Relaxed surfaces of ZnTa3Te6 (P6322)

Miller indices refer to the conventional cell with roughly a = 6.4 Å, c = 13.8 Å. A slab's termination, or an adsorbate's site, needn't be the most stable one. Unless it was free, the lattice is the bulk crystal's, which may come from another functional.

A (0001) slab (6 Ta, 12 Te and 2 Zn atoms), relaxed in r2SCAN with the first 10 atoms held:
20
Lattice="6.5249 0 0 -3.2624 5.6507 0 0 0 27.1296" pbc="T T F"
Ta 0 0 10.936
Ta 0 3.767 10.897
Ta 3.262 1.884 10.975
Te -1.024 1.893 12.707
Te 2.135 3.817 12.707
Te -1.111 5.591 12.707
Zn 3.262 1.884 14.422
Te 1.024 1.893 16.137
Te -2.135 3.817 16.137
Te 1.111 5.591 16.137
Zn 0 3.767 6.831
Te 2.183 0.008 9.16
Te 5.427 1.886 9.16
Te 2.178 3.757 9.16
Ta 0 0 17.923
Ta 3.262 1.884 17.879
Ta 0 3.767 17.934
Te 4.344 0.016 19.697
Te 1.105 1.881 19.697
Te 4.339 3.754 19.697

A (0001) slab (12 Ta, 24 Te and 4 Zn atoms), relaxed in r2SCAN with the first 14 atoms held:
40
Lattice="6.5249 0 0 0 11.3014 0 0 0 28.8443" pbc="T T F"
Te 5.501 1.893 12.707
Te 2.135 3.817 12.707
Te 5.414 5.591 12.707
Te 2.239 7.544 12.707
Te 5.397 9.468 12.707
Te 2.151 11.241 12.707
Zn 3.262 1.884 14.422
Zn 0 7.534 14.422
Te 1.024 1.893 16.137
Te 4.39 3.817 16.137
Te 1.111 5.591 16.137
Te 4.286 7.544 16.137
Te 1.128 9.468 16.137
Te 4.373 11.241 16.137
Zn 3.225 9.419 8.129
Te 5.41 1.902 9.124
Te 5.433 5.645 9.123
Te 5.59 9.408 9.104
Te 2.111 0.157 9.17
Te 2.189 3.756 9.16
Te 2.096 7.385 9.168
Ta 6.467 0.016 10.929
Ta 6.507 3.766 10.906
Ta 3.313 5.623 10.936
Ta 3.284 9.418 10.93
Ta 3.312 1.914 10.975
Ta 6.467 7.517 10.967
Ta 3.32 1.867 17.877
Ta 6.503 3.767 17.915
Ta 3.321 5.667 17.915
Ta 6.475 7.564 17.869
Ta 3.28 9.417 17.939
Ta 6.474 11.274 17.908
Te 1.166 1.735 19.676
Te 4.197 3.757 19.74
Te 1.151 5.808 19.675
Te 4.377 7.553 19.72
Te 1.073 9.406 19.685
Te 4.354 11.296 19.721
Zn 0.038 3.768 20.715
